Relaxed structures: P3121 GeO2(10-10) on Cmc21 Si2N2O(010)

3 cells of GeO2(10-10) on 2 of Si2N2O(010), with [1-210] along [001]; the film is strained by +4.7% and −1.6% in the plane and −0.9% along its normal. The learned potential PET-MAD placed the film on the substrate, for up to three pairs of terminations. DFT then relaxed up to 6 Å on each side of the interface, with the rest of the substrate held and the rest of the film rigid, and the same atoms of each slab alone.

The interface (45 Ge, 56 N, 118 O and 56 Si atoms), relaxed in r2SCAN+rVV10:
275
Lattice="4.8488 0 0 0 17.7486 0 0 0 51.84" pbc="T T F"
N 3.146 2.575 6.714
O 0.42 4.437 6.698
N 3.148 6.303 6.709
N 3.146 11.449 6.714
O 0.42 13.311 6.698
N 3.148 15.178 6.709
Si 4.65 2.983 7.07
Si 4.651 5.891 7.069
Si 4.65 11.858 7.07
Si 4.651 14.765 7.069
O 2.526 0.001 7.606
O 2.526 8.875 7.606
Si 2.441 1.605 7.877
Si 2.442 7.27 7.876
Si 2.441 10.48 7.877
Si 2.442 16.144 7.876
N 0.771 2.058 8.094
N 0.772 6.817 8.092
N 0.771 10.932 8.094
N 0.772 15.691 8.092
N 3.169 1.896 9.461
N 3.17 6.978 9.461
N 3.169 10.77 9.461
N 3.17 15.852 9.461
Si 4.847 1.571 9.589
Si 4.848 7.303 9.586
Si 4.847 10.445 9.589
Si 4.848 16.177 9.586
O 0.305 0 9.831
O 0.305 8.874 9.831
O 2.665 4.436 10.331
O 2.665 13.311 10.331
Si 2.427 2.857 10.675
Si 2.427 6.016 10.675
Si 2.427 11.732 10.675
Si 2.427 14.89 10.675
N 0.75 2.496 10.831
N 0.751 6.38 10.831
N 0.75 11.37 10.831
N 0.751 15.254 10.831
N 3.174 2.507 12.192
N 3.174 6.367 12.192
N 3.174 11.381 12.192
N 3.174 15.242 12.192
Si 4.848 2.869 12.34
Si 4.848 6.005 12.34
Si 4.848 11.743 12.34
Si 4.848 14.879 12.34
O 0.255 4.437 12.68
O 0.255 13.311 12.68
O 2.679 0 13.084
O 2.679 8.874 13.084
Si 2.423 1.568 13.424
Si 2.423 7.306 13.424
Si 2.423 10.442 13.424
Si 2.423 16.181 13.424
N 0.749 1.93 13.572
N 0.749 6.944 13.572
N 0.749 10.805 13.572
N 0.749 15.818 13.572
N 3.174 1.93 14.937
N 3.174 6.944 14.937
N 3.174 10.805 14.937
N 3.174 15.818 14.937
Si 4.848 1.568 15.084
Si 4.848 7.306 15.084
Si 4.848 10.442 15.084
Si 4.848 16.181 15.084
O 0.255 0 15.425
O 0.255 8.874 15.425
O 2.679 4.437 15.828
O 2.679 13.311 15.828
Si 2.423 2.869 16.169
Si 2.423 6.005 16.169
Si 2.423 11.743 16.169
Si 2.423 14.879 16.169
N 0.749 2.507 16.316
N 0.749 6.367 16.316
N 0.749 11.381 16.316
N 0.749 15.242 16.316
N 3.174 2.507 17.681
N 3.174 6.367 17.681
N 3.174 11.381 17.681
N 3.174 15.242 17.681
Si 4.848 2.869 17.829
Si 4.848 6.005 17.829
Si 4.848 11.743 17.829
Si 4.848 14.879 17.829
O 0.255 4.437 18.169
O 0.255 13.311 18.169
O 2.679 0 18.573
O 2.679 8.874 18.573
Si 2.423 1.568 18.913
Si 2.423 7.306 18.913
Si 2.423 10.442 18.913
Si 2.423 16.181 18.913
N 0.749 1.93 19.061
N 0.749 6.944 19.061
N 0.749 10.805 19.061
N 0.749 15.818 19.061
N 3.177 1.948 20.433
N 3.179 6.928 20.439
N 3.175 10.783 20.438
N 3.166 15.815 20.402
Si 0 1.544 20.572
Si 0.008 7.304 20.582
Si 0.005 10.438 20.582
Si 4.835 16.161 20.555
O 0.267 8.865 20.926
O 0.239 17.739 20.902
O 2.691 13.3 21.298
O 2.7 4.426 21.422
Si 2.402 14.885 21.644
Si 2.427 2.839 21.694
Si 2.439 6 21.682
Si 2.433 11.756 21.656
N 0.727 15.195 21.713
N 0.757 2.459 21.841
N 0.763 6.36 21.84
N 0.763 11.358 21.834
N 3.148 15.285 23.116
N 3.169 2.454 23.216
N 3.216 6.422 23.206
N 3.207 11.375 23.182
Si 0.009 5.914 23.329
Si 4.837 11.908 23.28
Si 4.846 15.08 23.299
Si 4.848 2.774 23.358
O 0.209 13.456 23.576
O 0.228 4.354 23.657
O 2.202 8.924 23.838
O 2.874 17.727 24.195
Si 2.371 7.386 24.316
Si 2.31 10.491 24.332
Si 2.432 1.468 24.398
N 0.703 16.043 24.404
Si 2.321 16.172 24.352
N 0.758 1.797 24.601
N 0.783 6.798 24.599
N 0.814 11.254 24.653
O 2.612 4.726 25.704
O 2.958 10.305 25.839
O 3.049 15.803 25.778
O 3.119 1.88 25.94
O 3.205 7.56 25.866
Ge 0.551 12.339 26.124
O 3.761 12.946 26.085
Ge 0.095 6.903 26.236
Ge 0.024 1.371 26.252
Ge 2.225 3.488 26.739
Ge 2.977 14.385 26.72
O 1.361 13.716 26.84
Ge 2.41 9.03 26.88
O 0.829 8.318 27.02
O 0.225 17.592 27.086
O 0.733 2.662 27.229
O 0.246 5.515 27.243
O 0.6 11.078 27.382
O 3.501 15.156 28.228
O 3.035 3.594 28.31
O 3.192 9.395 28.365
Ge 4.24 16.758 28.435
Ge 4.101 4.942 28.586
Ge 4.235 10.842 28.593
O 3.198 0.37 28.876
O 3.234 6.439 28.897
O 3.291 12.276 28.895
O 0.362 4.428 29.828
O 0.432 16.255 29.787
O 0.406 10.351 29.906
O 1.034 1.572 30.204
O 1.016 7.486 30.19
O 1.033 13.391 30.205
Ge 2.675 1.003 30.418
Ge 2.674 12.852 30.44
Ge 2.652 6.947 30.463
Ge 0.242 2.994 30.845
Ge 0.242 8.91 30.845
Ge 0.242 14.826 30.845
O 3.452 2.441 31.098
O 3.452 8.357 31.098
O 3.452 14.274 31.098
O 2.85 5.52 31.46
O 2.85 11.436 31.46
O 2.85 17.352 31.46
O 0.838 3.552 32.39
O 0.838 9.469 32.39
O 0.838 15.385 32.39
Ge 1.813 4.965 32.754
Ge 1.813 10.882 32.754
Ge 1.813 16.798 32.754
O 0.841 0.465 33.116
O 0.841 6.381 33.116
O 0.841 12.298 33.116
O 2.848 4.406 34.047
O 2.848 10.322 34.047
O 2.848 16.238 34.047
O 3.452 1.569 34.413
O 3.452 7.485 34.413
O 3.452 13.401 34.413
Ge 0.243 1.017 34.663
Ge 0.243 6.933 34.663
Ge 0.243 12.849 34.663
Ge 2.666 2.994 35.073
Ge 2.666 8.91 35.073
Ge 2.666 14.826 35.073
O 1.027 2.441 35.326
O 1.027 8.357 35.326
O 1.027 14.274 35.326
O 0.425 5.52 35.687
O 0.425 11.436 35.687
O 0.425 17.352 35.687
O 3.262 3.552 36.617
O 3.262 9.469 36.617
O 3.262 15.385 36.617
Ge 4.237 4.965 36.981
Ge 4.237 10.882 36.981
Ge 4.237 16.798 36.981
O 3.265 0.465 37.343
O 3.265 6.381 37.343
O 3.265 12.298 37.343
O 0.424 4.406 38.274
O 0.424 10.322 38.274
O 0.424 16.238 38.274
O 1.028 1.569 38.64
O 1.028 7.485 38.64
O 1.028 13.401 38.64
Ge 2.668 1.017 38.89
Ge 2.668 6.933 38.89
Ge 2.668 12.849 38.89
Ge 0.242 2.994 39.3
Ge 0.242 8.91 39.3
Ge 0.242 14.826 39.3
O 3.452 2.441 39.553
O 3.452 8.357 39.553
O 3.452 14.274 39.553
O 2.85 5.52 39.915
O 2.85 11.436 39.915
O 2.85 17.352 39.915
O 0.846 3.564 40.839
O 0.846 9.48 40.839
O 0.846 15.397 40.839
Ge 1.738 5.024 41.178
Ge 1.738 10.94 41.178
Ge 1.738 16.856 41.178
O 0.719 0.536 41.356
O 0.719 6.452 41.356
O 0.719 12.368 41.356
O 3.329 1.685 42.712
O 2.54 4.618 42.654
O 3.329 7.601 42.712
O 2.54 10.534 42.654
O 3.329 13.517 42.712
O 2.54 16.45 42.654
Ge 0.078 1.007 42.891
Ge 0.078 6.923 42.891
Ge 0.078 12.839 42.891
O 0.855 2.282 43.797
O 0.855 8.198 43.797
O 0.855 14.115 43.797
O 0.015 5.456 43.884
O 0.015 11.372 43.884
O 0.015 17.289 43.884
Ge 2.517 2.059 44.239
Ge 3.2 5.01 44.228
Ge 2.517 7.976 44.239
Ge 3.2 10.926 44.228
Ge 2.517 13.892 44.239
Ge 3.2 16.842 44.228
O 2.598 0.505 45.112
O 3.058 3.491 45.099
O 2.598 6.421 45.112
O 3.058 9.407 45.099
O 2.598 12.338 45.112
O 3.058 15.323 45.099

The strained slab of P3121 GeO2(10-10) alone (45 Ge and 90 O atoms), relaxed in r2SCAN+rVV10:
135
Lattice="4.8488 0 0 0 17.7486 0 0 0 33.6" pbc="T T F"
O 1.443 3.76 6.824
O 1.805 10.181 7.391
O 2.224 13.114 7.784
O 2.894 1.38 8
O 3.315 7.67 7.984
Ge 2.062 2.937 8.082
Ge 1.274 11.706 8.127
O 4.35 11.877 8.281
Ge 2.296 8.97 8.584
O 0.207 5.467 8.836
O 0.216 14.417 8.775
O 0.083 17.284 8.818
Ge 3.523 13.526 8.926
Ge 4.116 1.031 9.179
O 0.396 2.479 9.214
Ge 4.431 7.071 9.211
O 0.891 8.239 9.348
O 2.819 3.647 9.587
Ge 4.54 15.827 9.73
Ge 4.491 4.104 9.76
O 1.315 11.227 9.82
O 2.92 15.049 9.793
O 3.383 9.579 9.851
Ge 4.465 10.908 10.229
O 3.449 6.583 10.61
O 3.526 12.472 10.6
O 3.349 0.563 10.671
O 0.374 16.054 11.344
O 0.27 4.267 11.387
O 0.171 10.449 11.824
O 1.063 1.537 12.018
O 1.09 7.471 12.002
O 1.084 13.373 11.986
Ge 2.721 1.038 12.211
Ge 2.761 6.958 12.173
Ge 2.728 12.864 12.206
Ge 0.294 3.005 12.593
Ge 0.294 8.921 12.593
Ge 0.294 14.837 12.593
O 3.504 2.452 12.846
O 3.504 8.368 12.846
O 3.504 14.285 12.846
O 2.902 5.531 13.208
O 2.902 11.447 13.208
O 2.902 17.363 13.208
O 0.89 3.563 14.138
O 0.89 9.48 14.138
O 0.89 15.396 14.138
Ge 1.865 4.976 14.502
Ge 1.865 10.893 14.502
Ge 1.865 16.809 14.502
O 0.894 0.476 14.863
O 0.894 6.393 14.863
O 0.894 12.309 14.863
O 2.901 4.417 15.795
O 2.901 10.333 15.795
O 2.901 16.249 15.795
O 3.505 1.58 16.161
O 3.505 7.496 16.161
O 3.505 13.412 16.161
Ge 0.296 1.028 16.41
Ge 0.296 6.944 16.41
Ge 0.296 12.86 16.41
Ge 2.719 3.005 16.821
Ge 2.719 8.921 16.821
Ge 2.719 14.837 16.821
O 1.08 2.452 17.073
O 1.08 8.368 17.073
O 1.08 14.285 17.073
O 0.478 5.531 17.435
O 0.478 11.447 17.435
O 0.478 17.363 17.435
O 3.315 3.563 18.365
O 3.315 9.48 18.365
O 3.315 15.396 18.365
Ge 4.29 4.976 18.729
Ge 4.29 10.893 18.729
Ge 4.29 16.809 18.729
O 3.318 0.476 19.091
O 3.318 6.393 19.091
O 3.318 12.309 19.091
O 0.476 4.417 20.022
O 0.476 10.333 20.022
O 0.476 16.249 20.022
O 1.08 1.58 20.388
O 1.08 7.496 20.388
O 1.08 13.412 20.388
Ge 2.72 1.028 20.638
Ge 2.72 6.944 20.638
Ge 2.72 12.86 20.638
Ge 0.294 3.005 21.048
Ge 0.294 8.921 21.048
Ge 0.294 14.837 21.048
O 3.504 2.452 21.301
O 3.504 8.368 21.301
O 3.504 14.285 21.301
O 2.902 5.531 21.662
O 2.902 11.447 21.662
O 2.902 17.363 21.662
O 0.898 3.575 22.587
O 0.898 9.491 22.587
O 0.898 15.408 22.587
Ge 1.791 5.035 22.926
Ge 1.791 10.951 22.926
Ge 1.791 16.867 22.926
O 0.771 0.547 23.104
O 0.771 6.463 23.104
O 0.771 12.379 23.104
O 2.592 4.629 24.401
O 2.592 10.545 24.401
O 2.592 16.461 24.401
O 3.382 1.696 24.46
O 3.382 7.612 24.46
O 3.382 13.528 24.46
Ge 0.13 1.018 24.639
Ge 0.13 6.934 24.639
Ge 0.13 12.85 24.639
O 0.907 2.293 25.545
O 0.907 8.21 25.545
O 0.907 14.126 25.545
O 0.068 5.467 25.632
O 0.068 11.383 25.632
O 0.068 17.3 25.632
Ge 2.569 2.07 25.987
Ge 3.252 5.021 25.976
Ge 2.569 7.987 25.987
Ge 3.252 10.937 25.976
Ge 2.569 13.903 25.987
Ge 3.252 16.853 25.976
O 3.111 3.502 26.847
O 3.111 9.418 26.847
O 3.111 15.334 26.847
O 2.651 0.516 26.86
O 2.651 6.432 26.86
O 2.651 12.349 26.86

The interface (45 Ge, 56 N, 118 O and 56 Si atoms), relaxed in r2SCAN+rVV10:
275
Lattice="4.8488 0 0 0 17.7486 0 0 0 53.76" pbc="T T F"
O 2.941 0.002 7.407
O 2.941 8.876 7.407
N 0.738 1.727 7.95
N 0.738 10.601 7.95
N 0.739 7.149 7.95
N 0.739 16.024 7.95
Si 2.283 1.341 8.08
Si 2.285 7.535 8.077
Si 2.283 10.215 8.08
Si 2.285 16.409 8.077
N 3.2 1.956 9.324
N 3.2 6.92 9.322
N 3.2 10.83 9.324
N 3.2 15.794 9.322
Si 0.031 1.547 9.458
Si 0.031 7.331 9.458
Si 0.031 10.421 9.458
Si 0.031 16.205 9.458
O 0.117 0.002 10.018
O 0.117 8.876 10.018
O 2.716 4.438 10.211
O 2.716 13.313 10.211
Si 2.417 2.892 10.564
Si 2.416 5.984 10.564
Si 2.417 11.767 10.564
Si 2.416 14.858 10.564
N 0.75 2.534 10.691
N 0.75 6.344 10.692
N 0.75 11.408 10.691
N 0.75 15.218 10.692
N 3.174 2.513 12.062
N 3.175 6.363 12.061
N 3.174 11.387 12.062
N 3.175 15.237 12.061
Si 0 2.872 12.206
Si 0 6.002 12.206
Si 0 11.747 12.206
Si 0 14.876 12.206
O 0.246 4.437 12.563
O 0.246 13.312 12.563
O 2.679 0 12.947
O 2.679 8.874 12.947
Si 2.423 1.568 13.287
Si 2.423 7.306 13.287
Si 2.423 10.442 13.287
Si 2.423 16.181 13.287
N 0.749 1.93 13.435
N 0.749 6.944 13.435
N 0.749 10.805 13.435
N 0.749 15.818 13.435
N 3.174 1.93 14.8
N 3.174 6.944 14.8
N 3.174 10.805 14.8
N 3.174 15.818 14.8
Si 4.848 1.568 14.947
Si 4.848 7.306 14.947
Si 4.848 10.442 14.947
Si 4.848 16.181 14.947
O 0.255 0 15.288
O 0.255 8.874 15.288
O 2.679 4.437 15.691
O 2.679 13.311 15.691
Si 2.423 2.869 16.032
Si 2.423 6.005 16.032
Si 2.423 11.743 16.032
Si 2.423 14.879 16.032
N 0.749 2.507 16.179
N 0.749 6.367 16.179
N 0.749 11.381 16.179
N 0.749 15.242 16.179
N 3.174 2.507 17.544
N 3.174 6.367 17.544
N 3.174 11.381 17.544
N 3.174 15.242 17.544
Si 4.848 2.869 17.692
Si 4.848 6.005 17.692
Si 4.848 11.743 17.692
Si 4.848 14.879 17.692
O 0.255 4.437 18.032
O 0.255 13.311 18.032
O 2.679 0 18.436
O 2.679 8.874 18.436
Si 2.423 1.568 18.777
Si 2.423 7.306 18.777
Si 2.423 10.442 18.777
Si 2.423 16.181 18.777
N 0.749 1.93 18.924
N 0.749 6.944 18.924
N 0.749 10.805 18.924
N 0.749 15.818 18.924
N 3.174 1.93 20.289
N 3.174 6.944 20.289
N 3.174 10.805 20.289
N 3.174 15.818 20.289
Si 4.848 1.568 20.437
Si 4.848 7.306 20.437
Si 4.848 10.442 20.437
Si 4.848 16.181 20.437
O 0.252 0.006 20.78
O 0.249 8.873 20.767
O 2.674 13.281 21.193
O 2.691 4.486 21.287
Si 2.423 2.89 21.52
Si 2.412 11.722 21.526
Si 2.434 14.867 21.523
N 0.746 2.539 21.643
Si 2.45 6.07 21.587
N 0.757 15.215 21.639
N 0.78 6.453 21.72
N 0.745 11.34 21.69
N 3.16 2.516 23.047
N 3.161 11.279 23.026
N 3.203 15.216 23.005
Si 4.819 2.908 23.13
N 3.216 6.52 23.105
Si 0.025 6.054 23.199
Si 4.816 11.731 23.174
Si 0.015 14.866 23.167
O 0.174 4.471 23.433
O 0.224 13.275 23.489
O 2.43 17.732 23.57
Si 2.369 1.465 24.158
Si 2.466 16.194 24.243
N 0.746 2.039 24.375
O 2.589 8.905 24.397
Si 2.402 10.545 24.379
N 0.824 15.701 24.394
Si 2.467 7.274 24.485
N 0.728 10.843 24.471
N 0.828 6.688 24.603
Si 4.847 1.429 25.744
N 3.162 1.595 25.748
N 3.198 11.227 25.748
N 3.245 16.19 25.68
Si 0.01 16.243 25.8
N 3.265 6.717 25.932
Si 4.769 10.575 25.924
O 0.692 0.031 26.048
Si 0.05 6.202 26.063
O 4.821 4.573 26.428
O 4.755 9.044 26.511
O 1.653 13.171 27.085
O 0.663 2.126 27.171
O 0.592 15.728 27.214
Ge 3.149 12.296 27.278
Ge 2.366 1.309 27.392
O 0.793 6.796 27.391
O 0.128 11.208 27.459
Ge 2.529 6.913 27.567
Ge 4.54 3.595 27.849
Ge 0.708 14.261 28.055
Ge 4.191 9.553 28.164
O 3.958 13.559 28.207
O 3.095 2.706 28.274
O 2.674 17.635 28.366
O 2.955 5.432 28.482
O 2.994 8.29 28.52
O 2.8 10.893 28.482
O 0.576 3.844 29.315
O 0.42 9.471 29.55
O 1.263 15.057 29.545
Ge 1.873 16.726 29.687
Ge 1.823 4.982 29.765
Ge 1.609 10.725 29.794
O 0.784 0.315 30.103
O 0.939 12.301 30.112
O 1.007 6.468 30.157
O 2.839 4.35 31.012
O 2.752 10.267 31.026
O 2.919 16.27 31.059
O 3.505 1.555 31.406
O 3.498 13.357 31.439
O 3.498 7.44 31.452
Ge 0.287 0.968 31.642
Ge 0.294 6.919 31.676
Ge 0.294 12.835 31.663
Ge 2.711 2.965 32.064
Ge 2.711 8.881 32.064
Ge 2.711 14.798 32.064
O 1.072 2.413 32.316
O 1.072 8.329 32.316
O 1.072 14.245 32.316
O 0.47 5.491 32.678
O 0.47 11.408 32.678
O 0.47 17.324 32.678
O 3.307 3.524 33.608
O 3.307 9.44 33.608
O 3.307 15.356 33.608
Ge 4.282 4.937 33.972
Ge 4.282 10.853 33.972
Ge 4.282 16.769 33.972
O 3.31 0.437 34.334
O 3.31 6.353 34.334
O 3.31 12.269 34.334
O 0.468 4.377 35.265
O 0.468 10.294 35.265
O 0.468 16.21 35.265
O 1.072 1.54 35.631
O 1.072 7.457 35.631
O 1.072 13.373 35.631
Ge 2.712 0.989 35.881
Ge 2.712 6.905 35.881
Ge 2.712 12.821 35.881
Ge 0.286 2.965 36.291
Ge 0.286 8.881 36.291
Ge 0.286 14.798 36.291
O 3.497 2.413 36.544
O 3.497 8.329 36.544
O 3.497 14.245 36.544
O 2.894 5.491 36.906
O 2.894 11.408 36.906
O 2.894 17.324 36.906
O 0.882 3.524 37.836
O 0.882 9.44 37.836
O 0.882 15.356 37.836
Ge 1.858 4.937 38.2
Ge 1.858 10.853 38.2
Ge 1.858 16.769 38.2
O 0.886 0.437 38.561
O 0.886 6.353 38.561
O 0.886 12.269 38.561
O 2.893 4.377 39.492
O 2.893 10.294 39.492
O 2.893 16.21 39.492
O 3.497 1.54 39.859
O 3.497 7.457 39.859
O 3.497 13.373 39.859
Ge 0.288 0.989 40.108
Ge 0.288 6.905 40.108
Ge 0.288 12.821 40.108
Ge 2.711 2.965 40.519
Ge 2.711 8.881 40.519
Ge 2.711 14.798 40.519
O 1.072 2.413 40.771
O 1.072 8.329 40.771
O 1.072 14.245 40.771
O 0.47 5.491 41.133
O 0.47 11.408 41.133
O 0.47 17.324 41.133
O 3.315 3.536 42.057
O 3.315 9.452 42.057
O 3.315 15.368 42.057
Ge 4.207 4.995 42.396
Ge 4.207 10.912 42.396
Ge 4.207 16.828 42.396
O 3.188 0.507 42.575
O 3.188 6.424 42.575
O 3.188 12.34 42.575
O 0.95 1.656 43.931
O 0.16 4.59 43.872
O 0.95 7.573 43.931
O 0.16 10.506 43.872
O 0.95 13.489 43.931
O 0.16 16.422 43.872
Ge 2.547 0.978 44.109
Ge 2.547 6.894 44.109
Ge 2.547 12.811 44.109
O 3.324 2.254 45.016
O 3.324 8.17 45.016
O 3.324 14.086 45.016
O 2.485 5.428 45.102
O 2.485 11.344 45.102
O 2.485 17.26 45.102
Ge 0.82 4.981 45.447
Ge 0.82 10.897 45.447
Ge 0.82 16.813 45.447
Ge 0.137 2.031 45.457
Ge 0.137 7.947 45.457
Ge 0.137 13.863 45.457
O 0.218 0.477 46.331
O 0.679 3.462 46.318
O 0.218 6.393 46.331
O 0.679 9.379 46.318
O 0.218 12.309 46.331
O 0.679 15.295 46.318

The interface (45 Ge, 56 N, 118 O and 56 Si atoms), relaxed in r2SCAN+rVV10:
275
Lattice="4.8488 0 0 0 17.7486 0 0 0 53.76" pbc="T T F"
O 2.941 0.002 6.847
O 2.941 8.876 6.847
N 0.738 1.727 7.39
N 0.739 7.149 7.391
N 0.738 10.601 7.39
N 0.739 16.024 7.391
Si 2.283 1.341 7.52
Si 2.285 7.535 7.517
Si 2.283 10.215 7.52
Si 2.285 16.409 7.517
N 3.2 1.956 8.764
N 3.2 6.92 8.762
N 3.2 10.83 8.764
N 3.2 15.794 8.762
Si 0.031 1.547 8.898
Si 0.031 7.331 8.898
Si 0.031 10.421 8.898
Si 0.031 16.205 8.898
O 0.117 0.002 9.458
O 0.117 8.876 9.458
O 2.716 4.438 9.651
O 2.716 13.313 9.651
Si 2.417 2.892 10.004
Si 2.416 5.984 10.005
Si 2.417 11.767 10.004
Si 2.416 14.858 10.005
N 0.75 2.534 10.132
N 0.75 6.344 10.132
N 0.75 11.408 10.132
N 0.75 15.218 10.132
N 3.174 2.513 11.502
N 3.175 6.363 11.501
N 3.174 11.387 11.502
N 3.175 15.237 11.501
Si 0 2.872 11.646
Si 0 6.002 11.647
Si 0 11.747 11.646
Si 0 14.876 11.647
O 0.246 4.437 12.003
O 0.246 13.312 12.003
O 2.679 0 12.387
O 2.679 8.874 12.387
Si 2.423 1.568 12.727
Si 2.423 7.306 12.727
Si 2.423 10.442 12.727
Si 2.423 16.181 12.727
N 0.749 1.93 12.875
N 0.749 6.944 12.875
N 0.749 10.805 12.875
N 0.749 15.818 12.875
N 3.174 1.93 14.24
N 3.174 6.944 14.24
N 3.174 10.805 14.24
N 3.174 15.818 14.24
Si 4.848 1.568 14.387
Si 4.848 7.306 14.387
Si 4.848 10.442 14.387
Si 4.848 16.181 14.387
O 0.255 0 14.728
O 0.255 8.874 14.728
O 2.679 4.437 15.132
O 2.679 13.311 15.132
Si 2.423 2.869 15.472
Si 2.423 6.005 15.472
Si 2.423 11.743 15.472
Si 2.423 14.879 15.472
N 0.749 2.507 15.62
N 0.749 6.367 15.62
N 0.749 11.381 15.62
N 0.749 15.242 15.62
N 3.174 2.507 16.985
N 3.174 6.367 16.985
N 3.174 11.381 16.985
N 3.174 15.242 16.985
Si 4.848 2.869 17.132
Si 4.848 6.005 17.132
Si 4.848 11.743 17.132
Si 4.848 14.879 17.132
O 0.255 4.437 17.473
O 0.255 13.311 17.473
O 2.679 0 17.876
O 2.679 8.874 17.876
Si 2.423 1.568 18.217
Si 2.423 7.306 18.217
Si 2.423 10.442 18.217
Si 2.423 16.181 18.217
N 0.749 1.93 18.364
N 0.749 6.944 18.364
N 0.749 10.805 18.364
N 0.749 15.818 18.364
N 3.174 1.93 19.729
N 3.174 6.944 19.729
N 3.174 10.805 19.729
N 3.174 15.818 19.729
Si 4.848 1.568 19.877
Si 4.848 7.306 19.877
Si 4.848 10.442 19.877
Si 4.848 16.181 19.877
O 0.25 8.872 20.215
O 0.255 17.746 20.222
O 2.684 4.413 20.619
O 2.687 13.289 20.658
Si 2.456 5.982 20.949
Si 2.401 14.865 20.936
Si 2.411 2.849 20.975
Si 2.43 11.718 21.004
N 0.738 2.481 21.128
N 0.79 6.365 21.103
N 0.752 11.355 21.145
N 0.726 15.204 21.061
N 3.124 15.297 22.43
N 3.142 2.496 22.497
N 3.26 6.341 22.45
N 3.18 11.368 22.548
Si 4.821 2.833 22.64
Si 0.074 5.958 22.614
Si 4.788 14.902 22.555
Si 4.848 11.777 22.65
O 0.278 4.393 22.94
O 0.191 13.355 22.924
O 2.369 8.868 23.071
O 2.638 0.039 23.491
Si 2.508 7.33 23.601
Si 2.396 10.37 23.731
N 0.663 15.876 23.743
Si 2.338 16.195 23.67
Si 2.374 1.62 23.778
N 0.694 1.937 23.916
N 0.888 6.791 23.881
N 0.776 10.996 23.963
N 3.382 7.36 25.106
N 3.075 15.671 25.137
Si 4.711 16.096 25.24
N 3.141 2.109 25.26
Si 0.211 7.342 25.338
N 3.189 10.186 25.282
Si 4.751 1.506 25.404
Si 0.012 10.502 25.419
O 0.759 8.989 25.508
O 4.839 17.657 25.599
Ge 2.49 8.543 26.224
O 0.534 15.117 26.353
O 1.136 7.064 26.641
O 0.675 2.096 26.688
Ge 2.229 2.892 26.661
O 0.606 11.223 26.747
Ge 2.207 15.489 26.711
O 1.754 4.583 26.78
O 2.003 17.074 27.427
O 3.061 14.359 27.696
O 3.281 8.6 27.773
O 3.211 2.638 28.055
O 4.189 5.823 28.145
Ge 1.025 5.301 28.235
O 4.216 0.022 28.511
Ge 0.347 11.387 28.479
O 3.495 11.736 28.572
Ge 0.98 17.258 28.824
Ge 3.376 7.187 28.875
Ge 2.809 13.276 29.026
Ge 3.305 1.344 29.197
O 1.804 6.54 29.218
O 1.125 12.808 29.175
O 0.968 3.886 29.335
O 0.83 9.912 29.303
O 0.937 15.625 29.484
O 1.745 0.774 29.728
O 3.935 7.89 30.369
O 3.555 13.915 30.484
O 3.918 2.062 30.632
Ge 0.059 3.5 30.763
Ge 0.006 9.328 30.751
Ge 4.739 15.179 30.813
O 3.947 4.92 31.148
O 3.906 10.746 31.168
O 3.905 16.683 31.156
O 1.045 2.893 32.069
O 1.045 8.809 32.069
O 1.045 14.725 32.069
O 1.649 0.056 32.435
O 1.649 5.972 32.435
O 1.649 11.888 32.435
Ge 3.289 5.42 32.685
Ge 3.289 11.336 32.685
Ge 3.289 17.252 32.685
Ge 0.863 1.48 33.095
Ge 0.863 7.397 33.095
Ge 0.863 13.313 33.095
O 4.073 0.928 33.348
O 4.073 6.844 33.348
O 4.073 12.76 33.348
O 3.471 4.007 33.71
O 3.471 9.923 33.71
O 3.471 15.839 33.71
O 1.459 2.039 34.64
O 1.459 7.955 34.64
O 1.459 13.872 34.64
Ge 2.434 3.452 35.004
Ge 2.434 9.368 35.004
Ge 2.434 15.285 35.004
O 1.462 4.868 35.365
O 1.462 10.784 35.365
O 1.462 16.701 35.365
O 3.47 2.893 36.297
O 3.47 8.809 36.297
O 3.47 14.725 36.297
O 4.073 0.056 36.663
O 4.073 5.972 36.663
O 4.073 11.888 36.663
Ge 0.865 5.42 36.913
Ge 0.865 11.336 36.913
Ge 0.865 17.252 36.913
Ge 3.288 1.48 37.323
Ge 3.288 7.397 37.323
Ge 3.288 13.313 37.323
O 1.649 0.928 37.576
O 1.649 6.844 37.576
O 1.649 12.76 37.576
O 1.047 4.007 37.937
O 1.047 9.923 37.937
O 1.047 15.839 37.937
O 3.884 2.039 38.867
O 3.884 7.955 38.867
O 3.884 13.872 38.867
Ge 0.01 3.452 39.231
Ge 0.01 9.368 39.231
Ge 0.01 15.285 39.231
O 3.887 4.868 39.593
O 3.887 10.784 39.593
O 3.887 16.701 39.593
O 1.045 2.893 40.524
O 1.045 8.809 40.524
O 1.045 14.725 40.524
O 1.649 0.056 40.89
O 1.649 5.972 40.89
O 1.649 11.888 40.89
Ge 3.289 5.42 41.14
Ge 3.289 11.336 41.14
Ge 3.289 17.252 41.14
Ge 0.887 1.477 41.537
Ge 0.887 7.393 41.537
Ge 0.887 13.309 41.537
O 4.084 0.961 41.733
O 4.084 6.877 41.733
O 4.084 12.793 41.733
O 3.303 4.178 42.358
O 3.303 10.094 42.358
O 3.303 16.01 42.358
O 1.589 1.953 43.054
O 1.589 7.869 43.054
O 1.589 13.785 43.054
Ge 2.641 4.36 43.965
Ge 2.641 10.276 43.965
Ge 2.641 16.192 43.965
O 0.975 4.833 44.095
O 0.975 10.75 44.095
O 0.975 16.666 44.095
O 3.387 0.019 44.599
Ge 2.269 1.492 44.595
O 3.387 5.935 44.599
Ge 2.269 7.408 44.595
O 3.387 11.851 44.599
Ge 2.269 13.324 44.595
O 3.134 2.978 44.937
O 3.134 8.894 44.937
O 3.134 14.81 44.937
Ge 0.235 5.477 45.64
Ge 0.235 11.394 45.64
Ge 0.235 17.31 45.64
O 1.023 1.135 45.74
O 1.023 7.051 45.74
O 1.023 12.968 45.74
O 4.686 4.505 46.879
O 4.686 10.421 46.879
O 4.686 16.337 46.879
